Relaxed crystal structures

CsZnScSe3 (Cmcm), relaxed in r2SCAN+rVV10:
{"group": "Cmcm", "cell": {"a": 3.984, "b": 15.827, "c": 10.49}, "sites": [["Cs", "4c", 0, 0.2563, 0.25], ["Zn", "4c", 0, 0.5392, 0.25], ["Sc", "4a", 0, 0, 0], ["Se", "4c", 0, 0.9453, 0.25], ["Se", "8f", 0, 0.3859, 0.5495]]}

ScSeS (P-1), relaxed in r2SCAN+rVV10:
{"group": "P-1", "cell": {"a": 3.867, "b": 5.141, "c": 6.95, "alpha": 70.24, "beta": 76.82, "gamma": 87.49}, "sites": [["Sc", "2i", 0.205, 0.1732, 0.1801], ["Se", "2i", 0.3996, 0.7715, 0.5227], ["S", "2i", 0.2021, 0.7181, 0.0781]]}

ScSeS (C2/m), relaxed in r2SCAN+rVV10:
{"group": "C2/m", "cell": {"a": 8.965, "b": 3.978, "c": 7.18, "beta": 95.45}, "sites": [["Sc", "4i", 0.1831, 0, 0.2051], ["Se", "4i", 0.38, 0, 0.5455], ["S", "4i", 0.131, 0, 0.853]]}

ScS2 (P21/c), no spin, relaxed in r2SCAN+rVV10:
{"group": "P2_1/a", "cell": {"a": 7.578, "b": 3.698, "c": 7.461, "beta": 89.77}, "sites": [["Sc", "4e", 0.3672, 0.203, 0.274], ["S", "4e", 0.374, 0.2311, 0.6271], ["S", "4e", 0.1145, 0.1667, -0.0053]]}

Sc3InS6 (I41/amd), relaxed in r2SCAN+rVV10:
{"group": "I4_1/amd", "origin": 2, "cell": {"a": 7.546, "c": 31.911}, "sites": [["In", "8e", 0, 0.25, 0.2045], ["Sc", "8c", 0, 0, 0], ["Sc", "16h", 0, 0.9797, 0.3327], ["S", "16h", 0, 0.9879, 0.2515], ["S", "16h", 0, 0.0151, 0.0792], ["S", "16h", 0, 0.0236, 0.4137]]}
